Relaxed point defects in Bi2Se3O10 (C2/c)

Each is one defect in a periodic cell, named by the atoms that it adds and removes. Nearby atoms may have rearranged, and its site needn't be the most stable one. Unless it was free, the lattice is the bulk crystal's, which may come from another functional.

O in place of one Bi atom (Bi11O61Se18, charge -5), loosely relaxed in r2SCAN+rVV10:
90
Lattice="-4.7712 3.7173 -7.3939 3.1261 -7.4345 -7.4086 -7.8974 -11.1518 0.0148" pbc="T T T"
Se -2.267 -3.912 -13.19
O -4.514 -8.438 -13.056
O -8.276 -12.108 -12.872
O -8.116 -15.359 -12.452
Bi -5.859 -10.27 -12.27
O -5.98 -5.696 -11.951
O -2.478 -4.725 -11.687
O -5.703 -12.952 -11.575
Se -8.981 -11.792 -11.42
O -6.486 -8.195 -11.282
O -7.886 -10.459 -10.927
Se -5.327 -6.93 -10.937
O -6.148 -15.612 -10.62
Se -5.111 -14.143 -10.599
O -3.743 -1.977 -10.467
O -3.696 -9.131 -10.397
O -8.365 -13.001 -10.289
Bi -0.625 -4.593 -10.289
Bi -8.879 -8.553 -9.905
O -5.278 -3.943 -9.767
O -5.372 -11.004 -9.688
O -9.962 -10.406 -9.369
O -5.917 -6.51 -9.406
Se -4.046 -10.165 -9.183
O -1.895 -6.514 -9.226
Se -4.026 -3.016 -9.21
O -5.727 -13.74 -9.038
O -10.786 -7.741 -8.918
O -2.756 -11.136 -8.804
O -2.684 -3.888 -8.805
Bi -7.204 -12.218 -8.487
Bi -7.254 -4.812 -8.465
Bi 0.776 -8.401 -8.407
O -7.55 -9.231 -8.164
O -7.412 -1.731 -8.211
O 0.553 -5.449 -8.135
Se -2.886 0.236 -7.964
Se -2.695 -6.867 -7.801
O -7.998 -6.743 -7.751
O -4.44 -2.283 -7.785
O -4.386 -9.441 -7.725
Se -2.678 -14.376 -7.577
O -1.729 -1.055 -7.614
O -0.131 -10.417 -7.538
O -7.897 -14.106 -7.412
O -1.726 -8.262 -7.341
Se -6.794 -7.932 -7.302
Se -6.763 -15.436 -7.083
O -9.169 -4.099 -7.087
Se -6.9 -0.528 -7.083
O -5.304 2.311 -6.999
O -5.232 -12.633 -6.897
O -10.307 -9.764 -6.882
O -5.333 -5.501 -6.849
O -2.082 -5.762 -6.614
O -2.368 -13.058 -6.465
Bi -2.505 -10.088 -6.266
Bi -2.298 -2.751 -6.296
O 0.707 -7.529 -6.132
O -7.082 -11.117 -5.952
O -6.746 -3.537 -5.847
O -7.225 -8.208 -5.693
O -9.95 -7.65 -5.644
O 0.427 -4.7 -5.562
Se -5.677 -11.853 -5.514
Se -5.525 -4.571 -5.492
O -3.547 -1.018 -5.547
O -3.595 -8.296 -5.372
O -4.133 -3.772 -5.08
O -4.452 -10.844 -5.009
Bi -8.986 -9.504 -5.022
Bi -0.788 -6.451 -4.9
O -1.087 -2.034 -4.535
O -5.841 -12.889 -4.232
O -5.796 -5.446 -4.119
Se -4.213 -0.512 -4.045
Se -4.352 -7.946 -3.888
O -1.662 -4.485 -3.783
O -3.094 0.793 -3.681
O -6.71 -9.653 -3.436
O -3.205 -6.692 -3.426
Se -0.539 -3.198 -3.41
O -3.694 -1.689 -2.955
O -3.788 -9.141 -2.783
Bi -3.915 -4.756 -2.533
O -8.563 -11.137 -2.316
Se -7.143 -10.323 -1.993
O -1.233 -2.765 -1.913
O -5.269 -6.364 -1.692
O -7.328 -9.239 -0.793

O in place of one Bi atom (Bi11O61Se18, charge -4, atomic moments summing to 0.9 μB), loosely relaxed in r2SCAN+rVV10:
90
Lattice="-4.7712 3.7173 -7.3939 3.1261 -7.4345 -7.4086 -7.8974 -11.1518 0.0148" pbc="T T T"
O -2.158 -4.945 -14.413
O -4.542 -8.406 -13.064
Se -2.425 -3.833 -13.13
O -8.396 -12.107 -12.879
O -8.101 -15.183 -12.461
Bi -5.836 -10.243 -12.295
O -6.02 -5.691 -11.917
O -5.726 -13.07 -11.688
O -2.466 -4.77 -11.687
Se -9.026 -11.778 -11.401
O -6.495 -8.201 -11.269
O -7.875 -10.473 -10.921
Se -5.356 -6.92 -10.914
O -6.133 -15.644 -10.701
Se -5.104 -14.182 -10.644
O -3.781 -1.992 -10.516
O -3.704 -9.105 -10.359
O -8.381 -13.011 -10.309
Bi -0.648 -4.641 -10.225
Bi -8.798 -8.57 -9.92
O -5.324 -11.073 -9.739
O -5.289 -3.943 -9.731
O -5.962 -6.527 -9.375
O -9.931 -10.375 -9.307
O -1.887 -6.479 -9.254
Se -4.052 -10.182 -9.181
Se -4.031 -2.996 -9.222
O -5.763 -13.779 -9.097
O -10.778 -7.781 -8.894
O -2.736 -11.118 -8.792
O -2.677 -3.86 -8.826
Bi -7.207 -12.241 -8.54
Bi 0.763 -8.393 -8.424
Bi -7.263 -4.84 -8.441
O -4.208 -16.705 -8.162
O -7.435 -9.229 -8.226
O 0.555 -5.484 -8.157
O -7.402 -1.705 -8.217
Se -2.711 -6.861 -7.835
O -4.409 -2.228 -7.807
Se -2.775 0.328 -7.844
O -4.425 -9.5 -7.711
O -8.013 -6.764 -7.696
Se -2.692 -14.356 -7.573
O -1.723 -1.068 -7.621
O -7.92 -14.14 -7.469
O -0.103 -10.388 -7.55
O -1.755 -8.262 -7.41
Se -6.807 -7.952 -7.249
Se -6.787 -15.448 -7.094
O -9.198 -4.087 -7.052
Se -6.895 -0.515 -7.084
O -5.233 -12.678 -6.929
O -9.965 -9.771 -6.771
O -5.335 -5.481 -6.838
O -2.115 -5.765 -6.638
O -2.384 -13.037 -6.464
Bi -2.505 -10.082 -6.277
Bi -2.302 -2.748 -6.301
O 0.593 -7.602 -6.066
O -7.05 -11.153 -5.942
O -6.762 -3.516 -5.865
O -7.309 -8.306 -5.667
O -10.079 -7.688 -5.718
O 0.38 -4.714 -5.594
O -3.516 -0.987 -5.553
Se -5.635 -11.903 -5.535
Se -5.539 -4.542 -5.489
O -3.589 -8.286 -5.387
O -4.157 -3.726 -5.078
O -4.425 -10.874 -5.037
Bi -0.888 -6.414 -4.856
Bi -8.768 -9.775 -4.793
O -1.063 -1.99 -4.552
O -5.799 -12.925 -4.245
O -5.816 -5.407 -4.11
Se -4.208 -0.509 -4.056
Se -4.346 -7.934 -3.9
O -1.686 -4.42 -3.794
O -3.102 0.819 -3.709
O -3.215 -6.661 -3.455
O -6.691 -9.678 -3.4
Se -0.527 -3.16 -3.422
O -3.666 -1.671 -2.965
O -3.787 -9.124 -2.79
Bi -3.944 -4.737 -2.526
O -8.556 -11.114 -2.37
Se -7.119 -10.358 -1.939
O -1.176 -2.707 -1.911
O -5.254 -6.364 -1.687
